Relaxed structures from a DFT study of the 180° domain wall on (11-20) in wurtzite Zn0.833Ca0.167O

They can include metastable forms and reference structures, such as a clean host or a free molecule. Learned potentials proposed many of the starting structures, and made any amorphous part.

The alloy with the wall at one place (Ca20O120Zn100), relaxed in r2SCAN+rVV10:
240
Lattice="10.4169 0 0 0 11.4996 0 -0.0367 2.9556 25.0101" pbc="T T T"
O 0.24 10.674 0.66
O 2.784 3.241 0.767
Ca 5.091 3.216 0.784
O 7.805 3.168 0.846
Zn 9.923 3.239 0.826
O 0.081 5.076 0.809
Zn 10.013 8.874 0.78
Zn 2.242 10.754 0.799
Zn 2.139 5.079 0.938
Zn 7.512 5.131 0.902
O 5.505 5.348 0.933
O 2.918 8.951 0.864
Zn 4.907 8.96 0.905
O 5.379 10.845 0.877
Zn 7.438 10.899 0.933
O 8.028 9.062 1.158
O 0.276 7.815 2.253
Zn 4.616 0.299 2.427
O 2.59 0.378 2.424
O 8.034 0.419 2.443
Ca 10.243 0.418 2.425
Zn 2.214 2.357 2.417
Zn 2.222 7.904 2.358
O 0.247 2.578 2.494
Zn 10.04 5.993 2.486
Zn 4.767 6.11 2.517
O 8.056 6.061 2.533
O 5.394 7.979 2.508
O 5.432 2.058 2.628
Zn 7.414 2.235 2.571
O 2.784 6.005 2.564
Zn 7.377 7.927 2.612
O 5.445 5.014 4.011
O 2.633 8.947 4.007
O 2.814 3.13 4.132
Zn 4.798 3.161 4.099
Zn 7.42 5.084 4.14
Zn 4.644 8.898 4.06
O 4.987 10.821 4.088
O 8.04 3.21 4.171
Zn 10.023 3.28 4.209
Zn 2.178 5.008 4.173
O 0.198 5.185 4.208
O 7.911 8.821 4.249
Ca 10.125 8.835 4.151
Zn 2.266 10.897 4.18
Ca 7.23 10.916 4.246
O 0.291 10.941 4.333
O 5.269 7.8 5.594
O 5.437 2.238 5.695
Zn 4.836 5.877 5.65
Zn 4.683 11.925 5.71
O 0.241 2.333 5.832
Zn 2.206 2.25 5.804
Zn 7.424 2.302 5.844
O 7.991 6.012 5.796
Zn 7.336 7.856 5.8
O 2.873 5.73 5.85
Zn 9.967 6.014 5.896
Ca 2.329 7.861 5.927
O 2.724 11.828 5.895
Zn 10.124 11.915 5.888
O 8.179 12.002 5.932
O 0.134 7.86 6.077
O 5.651 11.015 7.091
O 5.524 5.018 7.237
Zn 4.785 3.212 7.276
Ca 5.038 8.996 7.422
Zn 7.581 10.951 7.443
O 2.795 3.143 7.486
O 8.084 3.222 7.451
Zn 10.042 3.171 7.516
Zn 2.126 4.996 7.513
O 0.155 5.067 7.52
Zn 7.471 5.085 7.47
O 7.853 8.941 7.45
Zn 9.895 8.946 7.544
O 0.104 10.856 7.556
Zn 2.105 10.879 7.571
O 2.816 9.062 7.714
O 5.441 2.373 8.851
Ca 4.804 6.081 9.034
Ca 5.046 11.787 9.046
Zn 2.232 2.181 9.106
Zn 7.417 2.349 9.058
O 2.511 6.104 9.111
O 8 6.071 9.105
Zn 10.099 6.091 9.126
Zn 9.97 11.89 9.138
O 0.191 2.236 9.164
O 0.016 8.017 9.2
Zn 2.077 8.025 9.184
Zn 7.536 7.972 9.184
O 2.746 11.827 9.162
O 7.85 11.878 9.18
O 5.535 8.085 9.31
O 7.419 3.331 10.744
O 2.424 3.195 10.849
Ca 5.088 3.174 10.831
Zn 8.125 5.109 10.846
O 10.017 10.905 10.83
Zn 0.368 3.228 10.889
O 10.178 5.083 10.855
Zn 2.674 5.205 10.908
O 7.586 8.93 10.903
Zn 0.117 9.018 10.915
O 2.136 8.974 10.906
Zn 2.832 10.797 10.856
Zn 8.002 10.822 10.879
O 4.641 5.249 10.991
Zn 5.507 8.997 11
O 4.822 10.789 10.991
Ca 8.13 2.243 12.494
O 7.761 6.045 12.545
Zn 0.168 6.079 12.527
Zn 2.734 8.049 12.526
Zn 8.161 7.993 12.519
O 10.12 7.989 12.538
O 2.238 11.742 12.481
O 7.339 11.697 12.476
Zn 0.287 11.766 12.45
O 4.706 2.013 12.623
Zn 2.729 2.149 12.569
O 10.376 2.25 12.558
O 2.163 6.132 12.564
O 4.677 8.248 12.573
Zn 5.368 11.71 12.591
Ca 5.526 6.247 12.654
O 9.939 10.71 13.918
O 7.301 8.948 14.001
Zn 7.972 10.769 14.05
O 2.374 3.2 14.25
Zn 0.37 3.273 14.237
Zn 8.138 5.048 14.248
O 10.123 5.138 14.215
Zn 2.744 5.176 14.194
Zn 0.294 8.917 14.184
Zn 5.325 9.034 14.213
Zn 2.842 10.889 14.157
O 7.409 3.241 14.305
O 2.272 8.968 14.252
O 4.83 10.913 14.311
Ca 5.187 3.117 14.43
O 4.674 5.227 14.36
O 2.099 11.915 15.633
Zn 2.889 7.896 15.814
O 4.932 7.971 15.842
O 10.098 8.005 15.828
O 7.65 11.794 15.816
Ca 10.313 11.854 15.762
Zn 7.993 2.347 15.918
O 9.963 2.527 15.857
O 7.369 5.869 15.862
O 2.201 6.046 15.879
Zn 5.392 6.043 15.934
Zn 0.236 6.106 15.88
Ca 7.887 7.995 15.882
Zn 5.576 11.732 15.927
Zn 2.771 2.191 15.963
O 4.752 1.996 16.297
O 4.86 10.697 17.397
Ca 2.652 10.774 17.43
O 2.154 3.237 17.514
Zn 0.182 3.307 17.532
Zn 2.784 5.119 17.518
O 4.765 5.104 17.52
Zn 8.034 5.09 17.527
O 10.014 5.201 17.541
O 2.147 8.644 17.459
Zn 0.197 8.819 17.548
Zn 5.432 8.884 17.545
O 7.4 3.226 17.567
Zn 5.418 3.27 17.636
Zn 8.097 10.874 17.588
O 10.145 10.761 17.716
O 7.42 9.046 17.777
O 4.748 7.816 18.999
O 7.483 11.994 19.022
Zn 5.416 5.994 19.139
O 7.41 6.05 19.146
Zn 2.787 7.848 19.101
Ca 5.259 12.015 19.111
Zn 8.064 2.331 19.197
O 10.06 2.285 19.164
Zn 2.759 2.426 19.211
Zn 0.217 6.049 19.218
O 2.19 5.969 19.216
O 10.051 7.943 19.231
Zn 0.333 11.917 19.238
O 4.703 2.624 19.309
Zn 8.061 7.916 19.263
O 2.335 12 19.267
O 2.328 9.002 20.659
Zn 0.187 3.245 20.823
O 7.421 3.276 20.819
O 9.976 5.123 20.837
Zn 8.001 5.154 20.808
Zn 0.32 8.966 20.77
Ca 8.135 10.868 20.793
O 2.148 3.23 20.878
Zn 5.435 3.354 20.934
Zn 2.836 5.077 20.864
O 4.821 5.241 20.858
O 7.531 8.744 20.933
Ca 5.299 8.795 20.891
Zn 2.764 10.94 20.882
O 10.352 10.895 20.874
O 4.751 10.914 20.955
O 7.299 12.082 22.39
O 10.021 13.769 22.441
O 2.09 5.814 22.506
Zn 0.143 5.973 22.521
Zn 5.479 6.049 22.526
O 7.474 6.03 22.503
Zn 8.206 7.885 22.541
O 10.267 7.989 22.505
Zn 5.35 11.956 22.452
Zn 2.79 13.798 22.482
O 4.762 13.814 22.47
Zn 8.031 13.855 22.471
Ca 2.516 7.955 22.635
Zn 0.285 11.896 22.557
O 2.274 11.877 22.571
O 4.735 7.83 22.794
O 4.809 4.966 23.981
O 9.902 10.93 24.039
Zn 5.394 3.149 24.106
Zn 0.201 3.227 24.051
O 2.229 3.209 24.124
O 7.432 3.204 24.149
Zn 2.817 5.053 24.138
Zn 7.955 5.071 24.148
O 7.501 8.793 24.094
Zn 5.427 8.978 24.145
O 9.972 5.09 24.192
Zn 0.105 9.123 24.181
Zn 2.914 10.947 24.164
O 5.052 10.933 24.166
Ca 7.626 10.987 24.248
O 2.136 9.215 24.388

The alloy with the wall at one place (Ca20O120Zn100), relaxed in r2SCAN+rVV10:
240
Lattice="10.4169 0 0 0 11.4996 0 -0.0367 2.9556 25.0101" pbc="T T T"
O 0.247 10.67 0.662
O 2.786 3.24 0.781
Ca 5.09 3.212 0.804
Zn 9.924 3.24 0.83
O 0.085 5.076 0.816
Zn 10.014 8.873 0.786
Zn 2.248 10.755 0.803
O 7.803 3.168 0.851
Zn 2.143 5.08 0.947
Zn 7.509 5.13 0.908
O 5.499 5.346 0.942
O 2.92 8.95 0.87
Zn 4.909 8.96 0.908
O 5.377 10.847 0.883
Zn 7.438 10.897 0.93
O 8.028 9.061 1.16
O 0.278 7.812 2.257
Zn 4.618 0.297 2.437
O 2.595 0.377 2.432
O 8.04 0.42 2.433
Ca 10.249 0.416 2.424
Zn 2.217 2.358 2.433
Zn 2.224 7.904 2.365
O 0.251 2.576 2.494
Zn 10.04 5.991 2.494
Zn 4.768 6.109 2.528
O 8.056 6.057 2.535
O 5.396 7.978 2.511
Zn 7.415 2.231 2.57
O 2.785 6.005 2.576
Zn 7.38 7.921 2.612
O 5.432 2.056 2.653
O 5.443 5.015 4.027
O 2.631 8.949 4.017
Zn 4.793 3.162 4.121
Zn 7.42 5.08 4.142
Zn 4.642 8.895 4.063
O 5.003 10.816 4.095
O 2.811 3.133 4.15
O 8.041 3.207 4.162
Zn 10.025 3.275 4.206
Zn 2.175 5.011 4.188
O 0.196 5.18 4.215
O 7.925 8.807 4.248
Ca 10.14 8.826 4.161
Zn 2.259 10.9 4.188
Ca 7.248 10.9 4.226
O 0.287 10.939 4.332
O 5.269 7.795 5.594
O 5.416 2.247 5.731
Zn 4.823 5.872 5.665
Zn 4.691 11.921 5.704
O 0.254 2.325 5.822
Zn 2.222 2.261 5.836
Zn 7.407 2.293 5.82
O 7.996 6.006 5.794
Zn 7.34 7.845 5.794
O 2.86 5.73 5.872
Zn 9.975 6.001 5.911
Ca 2.34 7.869 5.947
O 2.73 11.832 5.899
Zn 10.115 11.912 5.89
O 8.167 11.997 5.918
O 0.142 7.845 6.085
O 5.636 11.038 7.122
Zn 4.825 3.206 7.344
O 5.5 5.035 7.266
O 8.049 3.228 7.409
O 7.839 8.94 7.442
Ca 5.078 8.995 7.421
Zn 7.568 10.96 7.441
O 2.819 3.136 7.536
Zn 9.999 3.173 7.471
Zn 2.129 4.996 7.542
O 0.156 5.06 7.548
Zn 7.452 5.086 7.462
Zn 9.887 8.925 7.547
O 0.099 10.825 7.532
Zn 2.087 10.87 7.552
O 2.853 9.076 7.728
O 5.528 2.383 8.936
Ca 4.894 11.826 9.013
O 0.104 2.195 9.107
Zn 2.064 2.213 9.12
Zn 7.474 2.311 9.057
Ca 4.808 6.072 9.081
O 7.994 6.121 9.07
Zn 10 6.1 9.136
O 2.565 6.08 9.159
O 0.111 8.011 9.192
Zn 2.097 8.034 9.209
Zn 7.477 8.017 9.202
O 7.936 11.833 9.175
Zn 9.943 11.803 9.163
O 2.667 11.86 9.167
O 5.529 8.108 9.35
O 8.146 3.343 10.566
Zn 10.109 3.247 10.74
Zn 7.49 5.164 10.748
O 0.204 10.844 10.749
Ca 4.629 3.13 10.769
O 2.373 3.212 10.83
O 5.555 5.058 10.817
O 0.049 5.195 10.849
O 8.084 8.938 10.813
Zn 7.392 10.79 10.802
Zn 2.184 10.856 10.789
Zn 2.028 5.186 10.859
O 2.737 8.95 10.853
Zn 4.728 9.009 10.861
Zn 10.054 8.952 10.873
O 5.43 10.823 10.892
O 5.464 2.056 12.424
Zn 7.377 8.109 12.419
O 8.062 11.661 12.375
Zn 10.062 11.745 12.37
O 2.74 11.842 12.407
Zn 2.029 2.158 12.47
O 10.376 2.242 12.523
Ca 7.712 2.294 12.454
O 2.735 6.051 12.459
O 7.812 6.135 12.536
Zn 9.899 6.15 12.47
Zn 2.236 7.935 12.465
O 0.194 7.954 12.468
O 5.353 8.249 12.503
Zn 4.849 11.763 12.468
Ca 5.076 6.127 12.626
O 10.071 10.695 14.014
O 7.371 9.055 14.123
Zn 8.033 10.825 14.105
Zn 2.765 10.873 14.145
O 2.282 3.157 14.199
Zn 0.214 3.324 14.234
Zn 2.714 5.107 14.202
O 10.024 5.183 14.198
Zn 0.29 8.896 14.212
O 2.345 8.938 14.197
Zn 5.345 9.093 14.24
Zn 7.994 5.084 14.29
O 4.819 10.963 14.264
Ca 5.134 2.985 14.367
O 7.365 3.277 14.389
O 4.664 5.082 14.472
O 2.106 11.908 15.635
O 2.176 6.027 15.848
Zn 2.885 7.879 15.792
O 4.918 7.967 15.817
O 10.131 7.994 15.843
O 7.649 11.829 15.836
Ca 10.328 11.896 15.804
Zn 2.734 2.202 15.948
O 9.943 2.563 15.884
O 7.35 5.904 15.927
Zn 0.211 6.088 15.872
Ca 7.926 8.002 15.916
Zn 5.57 11.73 15.906
Zn 7.973 2.369 15.963
Zn 5.383 6.032 15.954
O 4.716 1.981 16.303
O 2.161 8.637 17.443
O 4.873 10.687 17.375
Ca 2.668 10.77 17.429
O 2.146 3.243 17.508
Zn 2.773 5.13 17.512
Zn 5.433 8.868 17.529
O 7.374 3.241 17.61
Zn 0.175 3.325 17.56
Zn 5.388 3.282 17.615
O 4.744 5.12 17.556
Zn 8.022 5.095 17.568
O 10.003 5.213 17.553
Zn 0.213 8.825 17.56
Zn 8.094 10.878 17.595
O 10.143 10.759 17.73
O 7.415 9.055 17.797
O 4.749 7.827 19.002
O 7.483 11.999 19.028
Zn 2.791 7.852 19.1
Ca 5.261 12.019 19.091
Zn 8.056 2.336 19.219
O 10.055 2.286 19.175
Zn 2.76 2.431 19.207
O 2.184 5.976 19.216
Zn 5.413 6.002 19.16
Zn 0.213 6.059 19.23
O 7.406 6.064 19.179
O 10.052 7.953 19.237
Zn 0.336 11.919 19.246
O 4.701 2.626 19.306
Zn 8.061 7.927 19.28
O 2.337 12.002 19.259
O 2.328 9.009 20.655
Zn 0.186 3.248 20.833
O 7.417 3.283 20.838
O 9.975 5.126 20.846
Zn 7.999 5.158 20.829
Zn 0.32 8.973 20.778
Ca 8.138 10.877 20.798
O 2.147 3.232 20.877
Zn 5.43 3.355 20.932
Zn 2.831 5.081 20.866
O 4.815 5.242 20.873
Ca 5.304 8.808 20.892
O 7.536 8.756 20.95
Zn 2.767 10.948 20.881
O 4.753 10.928 20.945
O 10.355 10.901 20.883
O 7.298 12.085 22.398
O 10.022 13.77 22.449
O 2.092 5.818 22.512
Zn 0.145 5.976 22.529
O 7.472 6.038 22.517
Zn 5.476 6.056 22.537
O 10.27 7.993 22.512
Zn 5.349 11.96 22.451
Zn 2.79 13.803 22.483
O 4.761 13.818 22.474
Zn 8.032 13.857 22.482
Zn 8.207 7.89 22.552
Ca 2.517 7.961 22.634
Zn 0.288 11.899 22.566
O 2.278 11.88 22.573
O 4.734 7.84 22.792
O 4.81 4.973 23.995
O 9.903 10.929 24.045
Zn 0.205 3.23 24.058
O 2.233 3.212 24.128
Zn 5.39 3.153 24.11
Zn 2.818 5.059 24.146
O 7.497 8.794 24.104
O 7.428 3.208 24.153
Zn 7.953 5.073 24.156
O 9.971 5.09 24.197
Zn 5.423 8.977 24.154
Zn 0.11 9.125 24.19
Zn 2.915 10.948 24.168
O 5.052 10.935 24.167
Ca 7.626 10.986 24.251
O 2.141 9.214 24.394

The alloy with the wall at one place (Ca20O120Zn100), relaxed in r2SCAN+rVV10:
240
Lattice="10.4169 0 0 0 11.4996 0 -0.0367 2.9556 25.0101" pbc="T T T"
O 0.246 10.666 0.66
O 2.782 3.235 0.781
Ca 5.085 3.206 0.805
O 7.8 3.163 0.85
Zn 9.922 3.237 0.828
O 0.082 5.073 0.812
Zn 10.013 8.869 0.782
Zn 2.247 10.753 0.803
Zn 2.141 5.075 0.945
Zn 7.504 5.124 0.907
O 5.494 5.34 0.943
O 2.916 8.947 0.872
Zn 4.905 8.956 0.913
O 5.372 10.844 0.888
Zn 7.434 10.891 0.93
O 8.025 9.056 1.159
O 0.275 7.808 2.253
Zn 4.614 0.293 2.446
O 2.59 0.373 2.435
O 8.037 0.417 2.431
Ca 10.245 0.415 2.419
Zn 2.214 2.356 2.436
Zn 2.22 7.902 2.369
O 0.248 2.574 2.492
Zn 10.036 5.988 2.489
Zn 4.76 6.105 2.527
O 8.051 6.053 2.532
O 5.388 7.975 2.519
Zn 7.409 2.228 2.567
O 2.778 6.002 2.576
Zn 7.373 7.917 2.61
O 5.426 2.053 2.658
O 5.435 5.013 4.027
O 2.625 8.946 4.023
Zn 4.787 3.159 4.128
Zn 7.412 5.079 4.138
Zn 4.635 8.893 4.072
O 5 10.814 4.107
O 2.805 3.131 4.155
O 8.032 3.205 4.159
Zn 10.017 3.272 4.203
Zn 2.167 5.009 4.189
O 0.189 5.176 4.21
O 7.913 8.804 4.246
Ca 10.128 8.824 4.154
Zn 2.248 10.897 4.191
Ca 7.245 10.898 4.222
O 0.275 10.936 4.327
O 5.254 7.801 5.613
O 5.404 2.24 5.741
Zn 4.808 5.877 5.66
Zn 4.68 11.912 5.72
O 0.243 2.32 5.817
Zn 2.211 2.257 5.839
Zn 7.395 2.287 5.811
O 7.991 6.011 5.785
Zn 7.326 7.848 5.795
O 2.847 5.734 5.872
Zn 9.97 6.002 5.904
O 2.718 11.828 5.903
Zn 10.103 11.908 5.887
O 8.152 11.989 5.923
Ca 2.329 7.873 5.959
O 0.131 7.846 6.076
O 5.496 5.02 7.243
O 5.617 11.05 7.157
Zn 4.802 3.2 7.349
O 8.046 3.223 7.394
Zn 7.446 5.077 7.44
O 7.83 8.944 7.44
Ca 5.054 9.005 7.444
O 2.799 3.134 7.542
Zn 9.998 3.174 7.467
Zn 2.125 5.002 7.548
O 0.15 5.064 7.543
Zn 9.886 8.922 7.544
O 0.089 10.824 7.526
Zn 7.553 10.96 7.451
Zn 2.081 10.875 7.565
O 2.834 9.077 7.744
Zn 7.452 2.33 9.038
O 5.502 2.434 8.975
O 0.095 2.188 9.098
Zn 2.057 2.209 9.139
Ca 4.857 6.053 9.072
O 7.943 6.112 9.063
Zn 9.955 6.097 9.124
Zn 9.921 11.805 9.15
Ca 4.912 11.855 9.055
O 2.61 6.078 9.161
O 0.128 7.991 9.173
Zn 2.119 8.029 9.241
Zn 7.452 8.014 9.186
O 7.907 11.847 9.193
O 2.681 11.862 9.173
O 5.501 8.113 9.378
O 8.139 3.355 10.54
Zn 10.106 3.24 10.733
O 0.208 10.84 10.709
Ca 4.588 3.161 10.82
O 0.032 5.183 10.807
Zn 1.997 5.185 10.822
Zn 7.463 5.166 10.773
O 8.086 8.935 10.767
Zn 10.048 8.952 10.827
Zn 7.387 10.767 10.814
Zn 2.186 10.86 10.79
O 2.331 3.209 10.851
O 5.523 5.101 10.886
O 2.755 8.944 10.902
Zn 4.755 9.028 10.911
O 5.428 10.847 10.937
Ca 7.66 2.217 12.347
O 5.466 2.05 12.437
O 0.156 7.947 12.442
Zn 7.442 8.06 12.406
O 8.113 11.596 12.412
Zn 10.057 11.713 12.361
O 2.751 11.861 12.419
O 10.353 2.239 12.538
O 2.559 6.067 12.487
O 7.933 6.111 12.504
Zn 9.94 6.087 12.485
Zn 2.114 8.004 12.541
Zn 4.758 11.778 12.517
Zn 1.99 2.215 12.571
Ca 4.782 6.253 12.563
O 5.502 8.302 12.553
O 0.253 10.664 13.85
O 8.024 9.028 13.98
Zn 2.217 10.827 14.026
Zn 7.415 10.849 14.032
O 2.728 3.172 14.124
Zn 2.117 5.019 14.098
O 0.068 5.153 14.136
O 2.844 8.939 14.14
Zn 10.004 8.874 14.072
Zn 9.879 3.324 14.184
Zn 7.412 5.177 14.174
Zn 4.861 9.091 14.187
O 5.421 10.954 14.196
Ca 5.074 3.066 14.319
O 7.765 3.251 14.296
O 5.396 5.192 14.298
O 2.111 11.936 15.625
Ca 10.258 11.821 15.688
O 2.24 6.017 15.814
Zn 2.89 7.854 15.809
O 5.042 7.998 15.845
O 10.046 7.989 15.844
O 7.696 11.804 15.842
Zn 2.747 2.221 15.887
O 9.948 2.479 15.925
Zn 0.19 6.123 15.889
Ca 7.761 8.063 15.912
Zn 7.954 2.316 16.021
O 7.465 5.932 15.972
Zn 5.43 6.066 15.993
Zn 5.535 11.775 15.958
O 4.782 2.037 16.264
O 2.149 8.627 17.422
O 4.803 10.716 17.374
Ca 2.589 10.788 17.415
O 2.183 3.231 17.485
Zn 0.213 3.289 17.541
Zn 2.766 5.124 17.495
O 4.747 5.129 17.529
Zn 0.186 8.813 17.529
Zn 5.399 3.294 17.629
O 7.381 3.255 17.612
Zn 8.09 5.094 17.577
O 10.069 5.188 17.555
Zn 5.412 8.923 17.575
Zn 8.131 10.896 17.609
O 10.184 10.772 17.691
O 7.399 9.1 17.845
O 4.743 7.826 19.007
O 7.472 12.014 19.025
Zn 5.423 6.004 19.149
Zn 2.782 7.857 19.091
Ca 5.242 12.014 19.108
Zn 8.064 2.343 19.224
O 10.061 2.29 19.179
Zn 2.763 2.432 19.199
O 2.201 5.973 19.208
Zn 0.23 6.057 19.235
O 7.415 6.06 19.179
O 10.057 7.95 19.226
Zn 0.335 11.926 19.237
O 4.706 2.628 19.307
Zn 8.066 7.923 19.279
O 2.338 12.006 19.272
O 2.319 9.007 20.647
Zn 0.191 3.251 20.833
O 7.42 3.285 20.842
O 9.98 5.128 20.846
Zn 8.003 5.16 20.832
Zn 0.312 8.973 20.77
Ca 8.123 10.874 20.79
O 2.153 3.234 20.872
Zn 5.434 3.355 20.936
Zn 2.84 5.082 20.862
O 4.824 5.245 20.864
Ca 5.312 8.793 20.902
Zn 2.767 10.941 20.881
O 10.341 10.9 20.869
O 7.542 8.748 20.955
O 4.755 10.911 20.957
O 7.296 12.082 22.396
O 10.024 13.768 22.447
O 2.095 5.816 22.509
Zn 0.148 5.974 22.531
O 7.471 6.034 22.522
Zn 5.476 6.05 22.538
O 10.273 7.991 22.51
Zn 5.348 11.956 22.457
Zn 2.787 13.799 22.478
O 4.759 13.813 22.473
Zn 8.033 13.852 22.482
Zn 8.211 7.885 22.558
Ca 2.512 7.961 22.628
Zn 0.283 11.893 22.554
O 2.273 11.875 22.572
O 4.729 7.832 22.799
O 4.809 4.967 23.994
O 9.902 10.927 24.04
Zn 5.385 3.146 24.112
Zn 0.206 3.225 24.055
O 2.234 3.208 24.126
Zn 2.816 5.056 24.144
O 7.492 8.79 24.105
O 7.424 3.201 24.154
Zn 7.952 5.065 24.157
O 9.971 5.086 24.196
Zn 5.418 8.974 24.156
Zn 0.111 9.123 24.188
Zn 2.91 10.947 24.169
O 5.05 10.932 24.172
Ca 7.625 10.981 24.249
O 2.141 9.21 24.393
